Relaxed structures from a DFT study of interstitial H in amorphous In-Ga-Zn oxide (In:Ga:Zn = 3:1:2)

They can include metastable forms and reference structures, such as a clean host or a free molecule. Learned potentials proposed many of the starting structures, and made any amorphous part.

A periodic cell (Ga12HIn36O96Zn24, charge -1), relaxed in HSE06:
169
Lattice="12.8884 0 0 0 12.8884 0 0 0 12.8884" pbc="T T T"
In 10.512 2.128 0.047
In 9.206 5.326 0.085
O 3.337 5.785 0.082
Zn 3.519 1.203 0.151
O 9.802 10.324 0.159
In 0.52 12.307 0.163
O 9.131 0.234 0.271
O 10.638 7.036 0.291
O 4.434 2.876 0.529
In 6.568 3.04 0.576
O 12.677 9.949 0.61
O 8.623 2.701 0.878
O 0.509 7.245 1.1
O 4.8 10.412 1.117
O 1.967 1.059 1.233
O 0.294 4.536 1.422
O 7.995 7.582 1.373
In 6.408 9.073 1.426
Zn 11.146 10.821 1.448
Ga 5.657 12.199 1.415
In 0.333 2.425 1.574
Zn 6.525 6.042 1.646
O 5.037 7.379 1.645
O 7.378 11.403 1.586
In 1.397 9.103 1.652
Ga 8.401 1.096 1.792
O 12.343 12.474 1.943
O 6.553 1.091 1.99
In 11.798 6.121 1.951
O 9.831 5.248 2.123
O 2.156 11.019 2.124
O 11.172 2.273 2.209
O 6.079 4.234 2.293
Zn 4.245 3.609 2.412
O 3.058 5.021 2.848
Zn 2.938 0.908 2.948
O 4.593 12.418 2.945
In 9.053 7.009 3.225
O 11.047 7.616 3.249
O 2.743 8.558 3.212
In 3.972 10.374 3.178
O 10.398 10.942 3.221
O 9.12 0.395 3.299
Zn 11.074 0.535 3.381
O 6.058 9.663 3.374
O 1.108 2.512 3.493
In 3.774 6.779 3.546
In 8.348 11.034 3.457
In 0.722 11.741 3.506
O 0.15 9.726 3.649
O 8.364 3.15 3.708
In 10.325 3.76 3.659
O 7.101 6.412 3.677
O 4.191 2.182 3.805
In 1.28 4.595 3.805
O 12.107 4.96 3.886
In 5.809 0.801 4.039
O 8.724 8.996 4.22
In 6.896 4.36 4.285
In 11.015 9.415 4.441
O 2.202 0.015 4.484
O 1.661 6.545 4.701
O 7.217 12.143 4.747
O 12.388 0.069 4.832
Zn 8.529 1.558 4.845
In 6.694 8.32 4.781
O 9.727 5.741 5.019
Zn 11.537 6.45 4.978
In 1.327 8.672 4.999
O 10.345 2.133 5.196
O 5.1 4.608 5.202
O 3.663 10.313 5.25
O 4.742 7.417 5.271
In 0.953 1.733 5.393
Zn 3.799 3.218 5.52
O 6.721 1.901 5.573
O 1.98 3.885 5.723
O 12.053 8.076 5.803
O 1.123 10.558 6.245
In 2.979 11.964 6.26
O 7.195 7.171 6.42
Zn 4.124 8.871 6.443
O 6.486 9.719 6.432
Ga 6.664 11.514 6.394
O 10.851 10.501 6.462
O 5.174 12.623 6.499
In 2.094 5.928 6.65
Zn 8.822 6.13 6.64
O 12.565 2.803 6.761
O 7.507 4.59 6.778
In 5.674 5.772 6.821
In 12.577 12.006 6.777
Ga 10.858 2.152 6.931
O 2.199 8.102 6.865
O 1.48 0.502 6.998
Ga 5.686 1.45 7.059
O 4.001 2.109 7.143
Zn 10.925 8.632 7.334
Zn 9.742 11.727 7.469
O 11.098 0.436 7.682
O 3.824 5.62 7.716
O 7.87 11.998 7.703
O 0.578 5.48 7.99
O 9.316 7.654 8.036
In 7.087 8.453 8.037
In 1.037 9.399 8.04
O 9.691 2.991 8.058
Ga 7.922 3.51 8.17
Ga 0.425 3.67 8.186
O 4.665 8.978 8.346
O 3.165 11.816 8.406
O 6.597 2.221 8.498
In 2.76 1.163 8.641
O 12.877 11.165 8.745
O 12.246 8.414 8.757
O 6.2 6.62 8.875
O 2.031 3.2 9.05
Zn 4.352 7.231 9.201
Ga 3.826 10.348 9.272
Zn 3.186 4.739 9.394
Zn 12.613 6.515 9.406
O 10.829 5.765 9.546
O 10.068 11.491 9.456
O 12.199 3.126 9.588
Zn 8.094 11.271 9.562
O 7.51 9.464 9.692
In 11.423 0.335 9.829
O 0.979 0.76 9.842
O 8.088 4.31 9.816
Ga 9.72 7.168 9.812
O 2.192 9.594 9.77
In 10.232 3.806 10.036
O 4.427 1.117 10.052
Ga 5.659 2.489 10.127
O 2.936 6.511 10.158
In 11.543 10.184 10.159
Zn 1.276 11.712 10.213
O 4.946 4.186 10.443
In 6.693 5.722 10.746
O 10.063 1.63 10.786
O 4.775 10.669 10.804
In 0.757 2.482 10.93
Zn 2.018 8.013 10.935
O 10.425 8.559 10.867
Zn 6.142 9.233 11.022
Zn 5.449 12.552 11.002
H 0.103 9.345 11.094
O 8.527 6.763 11.203
O 7.473 12.151 11.2
O 0.433 6.764 11.261
O 12.19 11.934 11.29
Zn 8.312 1.039 11.379
O 6.737 2.104 11.546
O 5.448 7.471 11.538
O 2.158 11.846 11.933
O 1.915 3.718 11.973
O 10.531 4.058 12.1
Zn 3.835 4.158 12.097
In 12.177 8.186 12.359
In 9.034 8.414 12.548
O 7.314 9.659 12.511
Zn 3.541 10.666 12.531
O 12.564 1.634 12.596
O 2.81 8.688 12.698
O 7.106 5.053 12.776
In 1.308 5.567 12.801
Ga 8.31 11.378 12.793
O 4.858 12.813 12.8
Ga 4.151 7.378 12.855

A periodic cell (Ga12HIn36O96Zn24, charge +1), relaxed in r2SCAN:
169
Lattice="12.8884 0 0 0 12.8884 0 0 0 12.8884" pbc="T T T"
Ga 4.205 7.418 0.01
In 10.544 2.054 0.073
Zn 3.536 1.234 0.2
In 9.207 5.103 0.228
O 9.811 10.328 0.172
In 0.616 12.331 0.188
O 9.097 0.332 0.372
O 10.554 6.912 0.383
O 12.714 9.873 0.408
O 4.388 2.924 0.557
In 6.514 3.082 0.581
O 8.63 2.848 0.797
O 4.817 10.449 1.125
O 1.967 1.038 1.243
O 0.491 7.206 1.177
Zn 11.205 10.782 1.396
Ga 5.697 12.258 1.449
O 0.307 4.517 1.46
O 7.992 7.617 1.476
In 6.444 9.138 1.486
In 0.351 2.422 1.569
In 1.42 9.079 1.617
O 7.378 11.378 1.631
Zn 6.567 6.061 1.721
O 5.086 7.394 1.67
O 12.352 12.406 1.905
O 6.569 1.139 2.029
Ga 8.427 1.377 1.966
In 11.791 6.039 2.044
O 2.125 11.037 2.043
O 11.19 2.228 2.215
O 6.101 4.237 2.323
O 9.828 5.172 2.26
Zn 4.254 3.637 2.453
O 3.043 5.055 2.765
Zn 2.904 0.99 2.989
O 4.58 12.441 2.958
O 2.819 8.54 3.141
In 3.977 10.386 3.147
O 10.507 10.905 3.207
O 9.187 0.34 3.268
Zn 11.111 0.451 3.318
In 9.071 6.99 3.291
O 11.074 7.568 3.319
O 6.052 9.72 3.443
O 1.174 2.488 3.485
In 8.442 11.084 3.465
In 0.738 11.719 3.515
O 8.379 2.927 3.57
In 3.846 6.744 3.589
O 0.217 9.677 3.624
O 4.179 2.221 3.843
In 10.333 3.712 3.796
In 1.322 4.597 3.82
O 7.139 6.35 3.759
O 12.147 4.918 3.973
In 5.768 0.808 4.098
In 6.951 4.223 4.318
O 8.757 9.026 4.259
O 2.201 0.022 4.512
In 11.073 9.379 4.465
O 1.752 6.565 4.714
O 12.385 0.074 4.819
In 6.734 8.342 4.796
O 7.353 12.238 4.82
Zn 8.537 1.369 4.885
In 1.526 8.738 4.97
O 5.09 4.673 5.105
O 9.78 5.65 5.089
Zn 11.587 6.421 5.067
O 3.522 10.233 5.221
O 10.275 2.111 5.279
O 4.782 7.448 5.329
In 0.961 1.748 5.415
O 6.752 2.018 5.538
Zn 3.809 3.303 5.538
O 1.964 3.869 5.763
O 12.072 8.065 5.885
O 1.085 10.598 6.24
In 2.936 11.944 6.258
O 5.166 12.724 6.344
O 7.272 7.225 6.449
Ga 6.634 11.546 6.387
Zn 4.228 8.935 6.497
O 6.377 9.757 6.463
O 10.813 10.499 6.499
O 7.509 4.593 6.731
In 2.111 5.969 6.687
Zn 8.853 6.136 6.665
O 12.54 2.803 6.752
In 5.685 5.821 6.761
In 12.487 11.993 6.753
O 2.246 8.134 6.9
Ga 5.763 1.522 7.03
Ga 10.84 2.157 6.995
O 1.462 0.552 7.094
O 4.098 2.226 7.16
Zn 10.933 8.6 7.368
Zn 9.633 11.683 7.439
O 11.052 0.425 7.737
O 3.854 5.529 7.676
O 7.793 12.063 7.733
O 0.56 5.489 7.998
In 1.035 9.397 8.021
O 9.704 3.039 8.11
O 9.365 7.657 8.101
In 7.094 8.47 8.082
Ga 7.94 3.57 8.174
Ga 0.439 3.673 8.153
O 4.654 8.981 8.423
O 3.254 11.831 8.373
O 6.656 2.237 8.506
In 2.976 1.186 8.599
O 12.85 11.164 8.733
H 0.716 0.759 8.884
O 6.205 6.622 8.857
O 12.261 8.46 8.873
O 2.029 3.162 9.071
Zn 4.389 7.214 9.271
Ga 3.82 10.362 9.317
Zn 3.215 4.717 9.354
O 9.94 11.444 9.445
O 12.191 3.03 9.535
Zn 12.702 6.526 9.455
O 10.923 5.773 9.644
Zn 7.954 11.344 9.589
O 7.511 9.51 9.721
O 1.097 0.709 9.786
O 8.11 4.364 9.829
O 2.126 9.662 9.832
In 11.141 0.265 9.893
Ga 9.775 7.153 9.863
O 2.827 6.522 10.001
O 4.49 1.133 10.07
Ga 5.694 2.538 10.111
In 10.253 3.823 10.079
In 11.458 10.175 10.088
Zn 1.241 11.588 10.237
O 4.938 4.215 10.426
O 9.972 1.657 10.834
In 6.72 5.769 10.759
O 4.777 10.702 10.84
In 0.741 2.531 10.918
Zn 2.127 8.015 10.96
O 10.576 8.536 10.98
Zn 5.463 12.574 11.041
Zn 6.148 9.261 11.056
O 8.517 6.86 11.176
O 12.191 11.866 11.227
O 0.479 6.891 11.3
O 7.469 12.188 11.274
Zn 8.243 1.092 11.526
O 5.394 7.497 11.469
O 6.699 2.166 11.574
O 2.199 11.906 11.877
O 1.903 3.727 12.01
O 10.661 4.018 12.144
Zn 3.833 4.167 12.07
O 12.617 1.559 12.548
In 12.098 8.045 12.474
O 7.326 9.67 12.531
In 9.007 8.374 12.619
Zn 3.566 10.727 12.559
O 2.84 8.717 12.706
O 7.105 5.111 12.798
O 4.87 12.85 12.832
In 1.341 5.586 12.873
O 3.367 5.829 12.885
Ga 8.331 11.418 12.862

A periodic cell (Ga12HIn36O96Zn24, charge +1), relaxed in HSE06:
169
Lattice="12.8884 0 0 0 12.8884 0 0 0 12.8884" pbc="T T T"
Ga 4.185 7.398 0.008
In 10.558 2.086 0.086
O 3.345 5.815 0.077
Zn 3.556 1.26 0.228
In 9.233 5.155 0.216
O 9.79 10.298 0.155
In 0.588 12.396 0.175
O 9.132 0.248 0.325
O 10.554 6.929 0.359
O 12.696 9.854 0.408
O 4.429 2.934 0.57
In 6.559 3.078 0.614
O 8.644 2.744 0.857
O 0.493 7.211 1.147
O 4.809 10.438 1.134
O 1.973 1.074 1.267
O 0.28 4.525 1.379
Zn 11.19 10.777 1.374
O 7.992 7.619 1.458
In 6.42 9.112 1.479
Ga 5.671 12.223 1.454
In 0.37 2.459 1.592
In 1.406 9.089 1.603
O 7.38 11.385 1.622
Zn 6.568 6.071 1.702
O 5.069 7.385 1.671
Ga 8.414 1.166 1.847
O 12.349 12.397 1.894
O 6.567 1.104 2.025
In 11.816 6.058 2.025
O 2.128 11.023 2.062
O 11.22 2.235 2.206
O 9.857 5.2 2.231
O 6.108 4.256 2.321
Zn 4.271 3.638 2.469
O 3.061 5.039 2.86
Zn 2.934 0.958 3.008
O 4.578 12.427 2.971
O 2.778 8.548 3.14
In 3.964 10.376 3.155
O 10.47 10.906 3.182
O 9.161 0.375 3.302
Zn 11.104 0.486 3.327
In 9.082 7.01 3.272
O 11.076 7.594 3.28
O 6.012 9.659 3.425
O 1.152 2.523 3.523
In 8.425 11.056 3.461
In 0.734 11.726 3.497
In 3.814 6.784 3.566
O 0.206 9.703 3.636
O 8.4 3.093 3.678
O 7.151 6.391 3.74
O 4.208 2.199 3.848
In 10.353 3.76 3.78
In 1.337 4.604 3.894
O 12.167 4.949 3.937
In 5.798 0.782 4.094
O 8.742 9.019 4.246
In 6.946 4.315 4.309
In 11.068 9.398 4.436
O 2.182 0.014 4.516
O 1.723 6.584 4.737
O 12.386 0.063 4.817
In 6.72 8.322 4.793
O 7.258 12.132 4.757
Zn 8.566 1.514 4.855
Zn 11.594 6.458 5.028
In 1.499 8.752 4.977
O 9.794 5.708 5.074
O 5.138 4.627 5.188
O 3.503 10.235 5.22
O 10.35 2.142 5.258
O 4.765 7.422 5.308
In 0.948 1.724 5.417
O 6.781 1.919 5.567
Zn 3.829 3.263 5.551
O 2 3.893 5.802
O 12.056 8.103 5.854
O 1.081 10.605 6.255
In 2.929 11.939 6.263
O 7.249 7.208 6.448
Ga 6.609 11.506 6.364
O 5.152 12.682 6.388
Zn 4.219 8.917 6.479
O 6.36 9.717 6.464
O 10.809 10.525 6.471
In 2.134 5.992 6.691
Zn 8.848 6.134 6.658
In 12.482 11.989 6.748
O 12.57 2.801 6.769
O 7.532 4.6 6.794
In 5.702 5.795 6.808
O 2.221 8.149 6.899
Ga 10.863 2.17 6.989
O 1.475 0.554 7.089
Ga 5.79 1.468 7.056
O 4.136 2.197 7.175
Zn 10.922 8.628 7.342
Zn 9.631 11.705 7.421
O 11.063 0.435 7.737
O 3.86 5.604 7.721
O 7.781 12.031 7.695
O 0.607 5.498 8.015
In 1.026 9.414 8.02
O 9.719 3.02 8.119
O 9.357 7.683 8.092
In 7.088 8.452 8.075
Ga 7.953 3.548 8.205
Ga 0.476 3.684 8.154
O 4.621 8.975 8.417
O 3.232 11.827 8.38
O 6.671 2.217 8.53
In 2.992 1.184 8.596
O 12.834 11.172 8.729
O 12.249 8.48 8.845
H 0.73 0.769 8.89
O 6.217 6.623 8.879
O 2.053 3.153 9.059
Zn 4.374 7.2 9.236
Ga 3.803 10.357 9.313
Zn 3.221 4.713 9.383
Zn 12.672 6.537 9.43
O 9.93 11.44 9.426
O 12.22 3.088 9.549
O 10.899 5.786 9.626
Zn 7.939 11.328 9.558
O 7.469 9.505 9.703
O 1.114 0.724 9.785
Ga 9.77 7.177 9.848
O 2.105 9.665 9.825
In 11.112 0.251 9.884
O 8.125 4.346 9.854
O 4.503 1.128 10.068
Ga 5.71 2.526 10.139
In 10.267 3.833 10.072
O 2.889 6.498 10.112
In 11.449 10.183 10.069
Zn 1.23 11.601 10.236
O 4.963 4.204 10.449
In 6.735 5.762 10.767
O 4.751 10.687 10.84
O 9.998 1.653 10.85
In 0.75 2.536 10.911
Zn 2.119 8.025 10.954
O 10.584 8.549 10.961
Zn 6.124 9.239 11.051
Zn 5.444 12.558 11.054
O 8.518 6.877 11.163
O 12.171 11.877 11.208
O 0.464 6.908 11.278
O 7.46 12.174 11.252
Zn 8.256 1.073 11.508
O 5.426 7.468 11.524
O 6.714 2.153 11.604
O 1.923 3.753 11.949
O 2.154 11.894 11.901
O 10.618 4.019 12.135
Zn 3.852 4.188 12.099
In 12.092 8.051 12.458
O 7.303 9.654 12.534
O 12.632 1.59 12.558
In 8.997 8.372 12.607
Zn 3.545 10.723 12.566
O 2.837 8.708 12.709
O 7.157 5.09 12.803
In 1.329 5.592 12.819
Ga 8.302 11.366 12.828
O 4.841 12.829 12.845

A periodic cell (Ga12HIn36O96Zn24, charge +1), relaxed in r2SCAN:
169
Lattice="12.8884 0 0 0 12.8884 0 0 0 12.8884" pbc="T T T"
In 10.518 2.071 0.01
Zn 3.5 1.188 0.118
O 9.795 10.34 0.135
In 9.161 5.139 0.193
In 0.611 12.371 0.154
O 9.094 0.326 0.297
O 10.562 6.926 0.373
O 4.385 2.879 0.52
In 6.51 3.035 0.54
O 12.659 9.79 0.465
O 8.622 2.839 0.814
O 4.814 10.44 1.111
O 1.962 1.031 1.223
O 0.482 7.164 1.168
Zn 11.184 10.856 1.336
O 0.314 4.49 1.448
Ga 5.693 12.255 1.427
In 0.334 2.399 1.548
O 8.005 7.608 1.458
In 6.444 9.132 1.466
O 5.094 7.403 1.621
In 1.42 9.049 1.606
O 7.383 11.391 1.593
Zn 6.533 6.042 1.691
Ga 8.421 1.286 1.868
O 12.337 12.417 1.885
O 6.566 1.13 2.008
In 11.785 5.955 1.975
O 2.112 11.001 2.042
O 11.167 2.265 2.202
O 6.077 4.221 2.28
O 9.803 5.212 2.25
H 11.034 8.35 2.281
Zn 4.227 3.624 2.412
O 3.02 5.073 2.688
O 4.586 12.433 2.941
Zn 2.907 0.986 2.957
O 11.048 7.759 3.048
O 2.837 8.518 3.123
In 3.973 10.386 3.129
O 9.191 0.342 3.225
O 10.463 10.829 3.154
Zn 11.111 0.523 3.338
In 9.017 6.986 3.315
O 6.092 9.752 3.423
In 8.415 11.075 3.44
O 1.14 2.505 3.456
In 0.719 11.712 3.491
O 8.339 2.977 3.611
In 3.84 6.702 3.62
In 10.3 3.691 3.726
O 7.072 6.362 3.739
O 0.19 9.667 3.67
O 4.156 2.235 3.826
In 1.319 4.607 3.788
O 12.118 4.981 3.942
In 5.749 0.825 4.075
In 6.878 4.227 4.301
O 8.767 8.984 4.281
O 2.202 0.003 4.456
In 11.056 9.476 4.582
O 1.751 6.571 4.712
O 12.378 0.067 4.789
Zn 8.498 1.384 4.845
In 6.706 8.362 4.794
O 7.372 12.262 4.803
O 5.018 4.724 5.048
O 9.785 5.786 5.048
In 1.585 8.775 4.965
O 10.273 2.102 5.213
Zn 11.653 6.294 5.247
O 3.509 10.226 5.206
O 4.758 7.478 5.34
In 0.965 1.771 5.383
O 6.684 2.018 5.545
Zn 3.785 3.326 5.584
O 1.926 3.873 5.714
O 11.952 8.022 5.861
O 1.083 10.588 6.248
In 2.958 11.976 6.231
O 5.161 12.68 6.327
O 7.239 7.239 6.44
Ga 6.672 11.562 6.38
Zn 4.218 8.959 6.525
O 6.381 9.775 6.451
O 10.832 10.515 6.53
O 12.52 2.831 6.713
O 7.482 4.612 6.684
In 5.651 5.843 6.748
In 2.106 5.985 6.697
Zn 8.821 6.162 6.651
In 12.557 12.053 6.776
Ga 10.826 2.165 6.938
O 2.238 8.144 6.908
O 1.452 0.522 6.993
Ga 5.654 1.501 7.022
O 3.957 2.116 7.129
Zn 10.915 8.625 7.408
Zn 9.705 11.787 7.485
O 3.838 5.34 7.568
O 11.069 0.453 7.674
O 7.827 12.059 7.723
O 0.453 5.522 7.882
O 9.675 3.057 8.034
In 1.039 9.434 8.044
Ga 7.901 3.554 8.114
Ga 0.394 3.7 8.134
O 9.335 7.656 8.092
In 7.089 8.493 8.071
O 4.673 9.025 8.437
O 3.177 11.835 8.372
O 6.58 2.255 8.459
In 2.722 1.175 8.638
O 6.181 6.63 8.838
O 12.839 11.194 8.756
O 12.26 8.479 8.874
O 1.989 3.229 9.047
Zn 3.245 4.732 9.319
Ga 3.795 10.395 9.318
Zn 12.682 6.53 9.41
Zn 4.444 7.306 9.409
O 12.176 3.123 9.538
O 10.02 11.573 9.474
O 10.902 5.786 9.626
Zn 8.047 11.344 9.572
O 7.568 9.507 9.715
In 11.496 0.359 9.83
O 0.903 0.758 9.847
O 8.096 4.361 9.766
O 2.794 6.567 9.837
Ga 9.753 7.156 9.851
O 2.123 9.676 9.851
In 10.229 3.819 10.034
O 4.391 1.147 10.054
Ga 5.64 2.51 10.085
In 11.443 10.225 10.122
Zn 1.266 11.703 10.228
O 4.937 4.215 10.408
In 6.717 5.733 10.716
O 10.067 1.628 10.76
O 4.777 10.722 10.827
In 0.75 2.54 10.899
Zn 2.117 8 10.918
O 10.56 8.54 10.959
Zn 6.16 9.313 11.017
Zn 5.444 12.604 11.002
O 8.512 6.831 11.185
O 7.455 12.184 11.227
O 0.493 6.851 11.266
O 12.232 11.818 11.303
Zn 8.307 1.067 11.352
O 5.362 7.534 11.393
O 6.732 2.136 11.5
O 2.241 11.937 11.895
O 1.903 3.716 12.027
O 10.598 4.046 12.117
Zn 3.833 4.13 12.05
In 12.113 8.013 12.411
O 7.316 9.664 12.513
Zn 3.563 10.713 12.545
O 12.581 1.586 12.557
In 9.004 8.387 12.588
O 2.818 8.706 12.683
O 7.067 5.093 12.763
O 3.387 5.842 12.776
Ga 8.314 11.428 12.808
O 4.898 12.86 12.809
In 1.369 5.572 12.874
Ga 4.205 7.436 12.865

A periodic cell (Ga12HIn36O96Zn24, charge +1), relaxed in HSE06:
169
Lattice="12.8884 0 0 0 12.8884 0 0 0 12.8884" pbc="T T T"
In 10.529 2.103 0.033
Zn 3.53 1.223 0.14
O 3.367 5.802 0.084
O 9.779 10.313 0.127
In 0.582 12.432 0.131
In 9.188 5.226 0.157
O 9.137 0.248 0.268
O 10.564 6.962 0.357
O 4.429 2.892 0.524
O 12.642 9.787 0.462
In 6.561 3.036 0.566
O 8.637 2.733 0.869
O 0.482 7.175 1.121
O 4.807 10.427 1.116
O 1.976 1.074 1.24
Zn 11.171 10.862 1.32
O 0.309 4.501 1.351
O 8.001 7.605 1.438
Ga 5.672 12.221 1.423
In 6.417 9.099 1.45
In 0.357 2.436 1.576
O 5.068 7.389 1.649
In 1.415 9.067 1.563
O 7.383 11.4 1.585
Zn 6.532 6.042 1.676
Ga 8.407 1.119 1.792
In 11.819 5.968 1.942
O 12.338 12.419 1.868
O 6.561 1.093 2.001
O 2.111 10.998 2.055
O 11.197 2.271 2.201
O 9.839 5.237 2.207
O 6.087 4.225 2.29
H 11.039 8.347 2.25
Zn 4.247 3.611 2.418
O 3.065 5.035 2.842
O 4.584 12.416 2.946
Zn 2.954 0.917 2.958
O 11.05 7.771 3.022
O 2.776 8.543 3.11
In 3.96 10.375 3.127
O 10.426 10.849 3.136
O 9.154 0.377 3.274
Zn 11.091 0.539 3.345
In 9.028 6.994 3.29
O 6.047 9.684 3.397
In 8.39 11.039 3.434
O 1.107 2.557 3.504
In 3.812 6.781 3.539
In 0.71 11.721 3.469
O 8.37 3.127 3.703
In 10.333 3.723 3.685
O 7.085 6.384 3.719
O 0.163 9.706 3.683
O 4.189 2.19 3.819
In 1.331 4.626 3.863
O 12.134 5.008 3.897
In 5.792 0.784 4.068
In 6.876 4.304 4.295
O 8.748 8.981 4.254
O 2.178 -0.001 4.457
In 11.04 9.508 4.556
O 1.681 6.608 4.716
O 7.266 12.143 4.743
O 12.376 0.063 4.785
Zn 8.533 1.521 4.834
In 6.689 8.331 4.783
O 9.792 5.848 5.025
In 1.54 8.795 4.963
O 10.341 2.145 5.199
O 5.093 4.614 5.209
Zn 11.653 6.349 5.178
O 3.481 10.226 5.192
O 4.736 7.435 5.284
In 0.933 1.736 5.375
Zn 3.792 3.229 5.547
O 6.73 1.911 5.568
O 1.986 3.928 5.767
O 11.928 8.067 5.829
In 2.948 11.965 6.233
O 1.075 10.603 6.259
O 7.212 7.221 6.435
O 6.349 9.729 6.445
Ga 6.639 11.515 6.361
O 5.142 12.641 6.38
Zn 4.203 8.925 6.476
O 10.823 10.548 6.498
Zn 8.822 6.168 6.64
O 12.555 2.84 6.724
In 2.13 6.003 6.665
O 7.53 4.62 6.763
In 5.689 5.796 6.805
In 12.55 12.055 6.771
Ga 10.852 2.19 6.937
O 2.201 8.161 6.895
O 1.464 0.524 6.984
Ga 5.688 1.456 7.046
O 4.002 2.103 7.152
Zn 10.891 8.656 7.378
Zn 9.7 11.815 7.47
O 11.085 0.47 7.67
O 3.846 5.636 7.72
O 7.814 12.014 7.685
O 0.537 5.537 7.924
In 1.017 9.449 8.032
O 9.696 3.036 8.061
Ga 0.435 3.716 8.134
O 9.32 7.685 8.086
In 7.071 8.475 8.062
Ga 7.923 3.54 8.168
O 4.622 8.989 8.408
O 3.147 11.819 8.379
O 6.601 2.239 8.484
In 2.743 1.168 8.63
O 12.235 8.506 8.842
O 12.822 11.203 8.751
O 6.213 6.635 8.869
O 2.02 3.206 9.017
Zn 4.363 7.211 9.219
Ga 3.78 10.367 9.301
Zn 3.22 4.713 9.375
Zn 12.64 6.55 9.382
Zn 8.03 11.322 9.547
O 10.008 11.577 9.455
O 12.21 3.196 9.553
O 10.872 5.802 9.605
O 7.519 9.497 9.699
In 11.48 0.35 9.826
O 0.894 0.773 9.841
O 8.111 4.345 9.815
Ga 9.739 7.181 9.838
O 2.102 9.66 9.826
O 4.409 1.133 10.049
In 10.247 3.831 10.04
Ga 5.66 2.494 10.114
O 2.912 6.488 10.137
In 11.429 10.238 10.1
Zn 1.257 11.715 10.214
O 4.963 4.197 10.431
In 6.713 5.743 10.741
O 10.102 1.631 10.785
O 4.757 10.691 10.81
In 0.753 2.541 10.89
Zn 2.113 8.028 10.922
O 10.555 8.562 10.938
Zn 6.13 9.256 11.016
Zn 5.436 12.576 11.007
O 8.528 6.831 11.194
O 0.464 6.896 11.233
O 7.456 12.173 11.209
O 12.209 11.828 11.288
Zn 8.328 1.049 11.358
O 6.747 2.113 11.533
O 5.439 7.481 11.509
O 1.931 3.773 11.911
O 2.189 11.91 11.907
O 10.561 4.053 12.119
Zn 3.86 4.179 12.084
In 12.098 8.039 12.394
O 7.295 9.658 12.515
Zn 3.558 10.722 12.539
O 12.599 1.623 12.575
In 8.989 8.396 12.577
O 2.828 8.694 12.693
O 7.115 5.072 12.781
In 1.351 5.592 12.779
Ga 8.294 11.386 12.783
O 4.856 12.818 12.811
Ga 4.188 7.392 12.866
